Relaxed point defects in TiNb2Si6 (C222)

Each is one defect in a periodic cell, named by the atoms that it adds and removes. Nearby atoms may have rearranged, and its site needn't be the most stable one. Unless it was free, the lattice is the bulk crystal's, which may come from another functional.

One interstitial H atom (HNb8Si24Ti4), relaxed in r2SCAN with the lattice free:
37
Lattice="9.5314 0.0072 0.0005 14.2967 0.0107 -6.5668 -4.7594 8.3021 -0.0001" pbc="T T T"
Si 16.684 2.89 -6.561
Si 19.068 1.182 -6.519
Si 21.51 2.895 -6.539
Si 13.158 0.674 -4.389
Si 17.898 0.675 -4.365
Nb 10.742 2.083 -4.385
Nb 15.51 2.092 -4.376
Si 8.339 3.499 -4.399
Si 13.104 3.504 -4.379
Si 10.783 4.821 -4.391
Si 15.537 4.85 -4.417
Nb 8.364 6.239 -4.388
Nb 13.131 6.241 -4.381
Si 5.951 7.648 -4.386
Si 10.715 7.645 -4.395
Si 5.953 0.632 -2.201
Si 10.712 0.673 -2.181
Nb 3.596 2.07 -2.172
Nb 8.356 2.087 -2.184
Si 10.775 3.495 -2.183
Si 6.124 3.571 -2.243
Si 3.549 4.829 -2.19
Si 8.365 4.841 -2.18
Nb 1.219 6.226 -2.192
Nb 5.98 6.227 -2.187
Si 3.631 7.643 -2.177
Si 8.395 7.642 -2.184
H 5.041 2.687 -1.099
Ti 2.406 0.005 -0.001
Ti 7.165 0.015 -0.002
Si 0.025 1.289 0
Ti 0.028 4.154 -0.001
Ti 4.8 4.172 -0.008
Si -2.35 5.439 0
Si 2.41 5.446 -0.005
Si 0.026 6.975 -0.006
Si 4.789 7.032 -0.002
